Relaxed crystal structures

(C4H4N2)(CNBr)2 (C2/m), relaxed in r2SCAN+D4:
{"group": "C2/m", "cell": {"a": 19.95, "b": 7.094, "c": 3.888, "beta": 122.16}, "sites": [["N", "4i", 0.0697, 0, 0.0025], ["C", "8j", 0.0349, 0.1607, 0.0011], ["H", "8j", 0.0628, 0.2912, -0.0013], ["Br", "4i", 0.2126, 0, 0.1225], ["C", "4i", 0.3118, 0, 0.2179], ["N", "4i", 0.3751, 0, 0.2749]]}

(C2H6O)(Br2) (C2/c), relaxed in r2SCAN+D4:
{"group": "C2/c", "cell": {"a": 10.807, "b": 5.914, "c": 11.162, "beta": 116.23}, "sites": [["Br", "8f", -0.0016, 0.139, 0.075], ["O", "4e", 0, 0.4336, 0.25], ["C", "8f", 0.1227, 0.5666, 0.3006], ["H", "8f", 0.209, 0.4493, 0.3384], ["H", "8f", 0.127, 0.6757, 0.3814], ["H", "8f", 0.1257, 0.67, 0.2208]]}

(C2H4O)(Br2) (Cmcm), relaxed in r2SCAN+D4:
{"group": "Cmcm", "cell": {"a": 8.073, "b": 5.892, "c": 11.566}, "sites": [["C", "8g", 0.0901, 0.1303, 0.25], ["H", "16h", 0.1562, 0.1629, 0.1702], ["O", "4c", 0, 0.9173, 0.25], ["Br", "8f", 0, 0.3601, 0.5722]]}

(C2H4O)(Br2) (P21212), relaxed in r2SCAN+D4:
{"group": "P2_12_12", "cell": {"a": 12.311, "b": 5.252, "c": 4.09}, "sites": [["O", "2a", 0, 0, 1.0043], ["C", "4c", 0.0923, 0.9507, 0.1841], ["H", "4c", 0.0768, 0.8308, 0.3957], ["H", "4c", 0.1545, 0.876, 1.0229], ["Br", "4c", 0.1571, 0.2691, 0.3688]]}

(C2H4O)(Br2) (C2/m), relaxed in r2SCAN+D4:
{"group": "I2/m", "cell": {"a": 10.136, "b": 7.397, "c": 8.813, "beta": 99.63}, "sites": [["O", "4i", 0.1185, 0, 0.9379], ["C", "8j", 0.0753, 0.1601, 0.0069], ["H", "8j", 0.1227, 0.165, 0.128], ["H", "8j", 0.1096, 0.2737, 0.9451], ["Br", "4i", 0.3833, 0, 0.9788], ["Br", "4i", 0.0363, 0, 0.6326]]}

(C2H4O)(Br2) (P-1), relaxed in r2SCAN+D4:
{"group": "P-1", "cell": {"a": 6.879, "b": 6.927, "c": 7.151, "alpha": 87.14, "beta": 67.36, "gamma": 81.37}, "sites": [["C", "2i", 0.1123, 0.0382, 0.2952], ["C", "2i", 0.1152, 0.1575, 0.4648], ["H", "2i", 0.015, 0.897, 0.7543], ["H", "2i", 0.1276, 0.3092, 0.4202], ["H", "2i", 0.2481, 0.0982, 0.5089], ["H", "2i", 0.2642, 0.0278, 0.1666], ["O", "2i", 0.08, 0.8426, 0.3616], ["Br", "2i", 0.0392, 0.6066, 0.0981], ["Br", "2i", 0.3865, 0.614, 0.4501]]}

(C2H4O)(Br2) (P-1), relaxed in r2SCAN+D4:
{"group": "P-1", "cell": {"a": 5.214, "b": 4.207, "c": 12.532, "alpha": 91.66, "beta": 100.04, "gamma": 90.18}, "sites": [["Br", "2i", 0.8862, 0.0891, 0.0685], ["Br", "2i", 0.875, 0.0916, 0.4206], ["O", "2i", 0.6372, 0.2881, 0.2228], ["C", "2i", 0.4658, 0.4869, 0.2055], ["C", "2i", 0.3162, 0.607, 0.2876], ["H", "2i", 0.3811, 0.5057, 0.3664], ["H", "2i", 0.3322, 0.8659, 0.2934], ["H", "2i", 0.1099, 0.5545, 0.2588], ["H", "2i", 0.4167, 0.5837, 0.1236]]}
